Relaxed surfaces of CuIn5S4Se4 (C2)

Miller indices refer to the conventional cell with roughly a = 8.0 Å, b = 11.4 Å, c = 8.0 Å, beta = 90.3°. A slab's termination, or an adsorbate's site, needn't be the most stable one. Unless it was free, the lattice is the bulk crystal's, which may come from another functional.

A (100) slab (3 Cu, 15 In, 12 S and 12 Se atoms), relaxed in r2SCAN:
42
Lattice="8.033 0 0 0 11.4581 0 0 0 26.6551" pbc="T T F"
Se 4.013 1.032 7.302
S 0.367 1.249 7.489
In 6.301 0.258 7.88
S 6.326 9.354 8.695
Se 6.156 4.444 9.016
In 4.007 2.888 9.072
Se 2.154 4.584 9.172
In 0.265 2.901 9.305
S 1.9 9.991 9.344
In 4.129 9.046 9.66
Cu 0.106 8.769 9.872
In 1.876 0.146 11.274
Se 4.211 1.325 11.273
In 6.186 5.612 11.344
Se 3.879 7.004 11.262
S 0.169 7.058 11.287
S 7.951 1.572 11.416
Se 6.108 10.162 13.103
Cu 0.032 2.9 13.328
In 4.048 2.988 13.328
S 1.931 4.264 13.266
In 0.032 8.407 13.328
In 4.048 8.579 13.328
S 6.165 4.264 13.389
Se 1.988 10.162 13.552
S 0.145 1.572 15.239
In 1.91 5.612 15.311
In 6.22 0.146 15.381
Se 3.885 1.325 15.382
Se 4.217 7.004 15.393
S 7.927 7.058 15.368
Cu 7.99 8.769 16.783
In 3.967 9.046 16.995
S 6.196 9.991 17.311
In 7.831 2.901 17.351
Se 5.942 4.584 17.483
In 4.089 2.888 17.583
Se 1.94 4.444 17.639
S 1.77 9.354 17.96
In 1.795 0.258 18.775
S 7.729 1.249 19.166
Se 4.083 1.032 19.353

A (11-1) slab (3 Cu, 15 In, 12 S and 12 Se atoms), relaxed in r2SCAN with the first 14 atoms held:
42
Lattice="7.0008 0 0 -2.3396 10.4198 0 0 0 28.5344" pbc="T T F"
Se 3.225 0.014 12.247
S 5.822 5.071 12.37
Cu -0.019 3.14 12.97
In 2.268 8.37 12.993
Se 4.749 8.97 13.445
S 2.191 3.674 13.512
In 3.529 1.744 14.222
In -1.263 6.638 14.26
S 5.867 2.227 14.802
Se 1.104 7.445 15.12
In 2.422 5.18 15.439
In 6.824 0.09 15.584
Se 2.387 0.365 16.192
S 4.644 5.796 16.288
Se 3.294 6.345 7.007
S 1.085 0.756 7.291
In 4.495 4.582 8.267
Se 0.053 4.698 8.34
S 2.194 9.975 8.421
Cu -0.041 9.796 8.478
In 3.574 8.008 8.962
In 1.032 2.274 9.081
S -1.138 8.387 9.851
Se 3.365 3.187 10.074
In 4.829 1.012 10.361
In -0.066 6.269 10.485
Se 2.459 6.651 11.075
S 0.012 1.613 11.255
Se 0.888 4.216 17.386
S 3.456 9.297 17.488
Cu 4.517 7.318 18.016
In 2.242 2.142 18.063
Se 4.771 2.659 18.449
S -0.232 7.672 18.608
In 5.854 0.388 19.412
In 1.216 5.81 19.462
S 3.499 6.559 19.978
In 4.953 4.643 20.099
In 0.357 9.426 20.095
Se 1.214 1.148 20.29
S 2.33 9.907 21.339
Se 0.044 4.702 21.468

A (021) slab (3 Cu, 15 In, 12 S and 12 Se atoms), relaxed in r2SCAN with the first 14 atoms held:
42
Lattice="8.0473 0 0 -3.9608 9.8664 0 0 0 27.549" pbc="T T F"
Se -1.992 9.031 11.834
Se 2.055 9.316 12.038
In 2.101 1.807 12.12
S 3.985 5.715 13.09
In 0.031 8.238 13.247
Se 0.221 5.651 13.314
In 4.055 8.17 13.343
In 5.946 4.858 14.297
S 6.157 2.416 14.38
S 1.89 2.524 14.456
In 4.024 1.763 15.409
Cu 0 1.672 15.537
S 4.126 9.208 15.582
Se -0.158 9.017 15.715
Se 5.725 2.482 7.396
Se 2.153 2.636 7.451
In 3.849 0.913 8.437
Se 4.348 9.05 8.437
In -0.081 1.705 8.529
S 0.021 8.42 8.527
In 4.103 4.031 9.032
S -2.052 5.794 9.359
In 2.223 8.231 9.527
S 2.258 5.728 9.887
In -0.038 5.051 10.67
S 4.127 2.163 10.751
Se -0.208 2.488 11.064
Cu 4.887 5.9 11.162
Se 2.154 5.635 16.302
Se -1.919 6.038 16.668
In 2.167 8.243 16.704
S -0.251 2.268 17.669
In 0.064 4.714 17.729
Se 4.083 2.43 18.046
In 4.083 5.022 18.005
In 1.674 2.285 19.209
S 2.155 8.499 19.17
In 4.533 8.586 19.757
Cu 2.409 6.269 19.855
S 0.983 4.62 20.035
Se 4.796 6.086 20.309
S 1.957 0.316 20.621

A (001) slab (2 Cu, 10 In, 8 S and 8 Se atoms), relaxed in r2SCAN with the first 13 atoms held:
28
Lattice="7.0008 0 0 -2.3757 6.5854 0 0 0 28.6006" pbc="T T F"
In 4.765 1.532 11.252
In -0.019 4.892 11.252
Se 2.202 0.888 11.428
Se 1.146 3.842 13.319
S 5.804 0.888 13.398
In 3.512 5.018 13.394
S 2.434 0.898 15.203
Cu 4.644 1.655 15.269
S 4.606 3.991 15.335
In -0.172 5.038 15.269
S 5.759 0.824 17.14
In 1.097 1.579 17.143
Se 1.4 4.204 17.218
S 4.558 3.692 6.674
S 2.389 0.785 7.226
In -0.695 5.006 7.458
Cu 4.434 1.804 7.754
In 1.051 1.594 9.116
Se 1.278 4.199 9.094
S 5.753 0.669 9.166
Se 4.496 4.154 11.062
Se 4.615 4.278 19.023
In 4.771 1.667 19.222
In 0.103 4.94 19.38
Se 2.258 0.956 19.465
In 3.201 5.321 20.949
S 5.955 1.053 21.286
Se 1.16 4.011 21.524
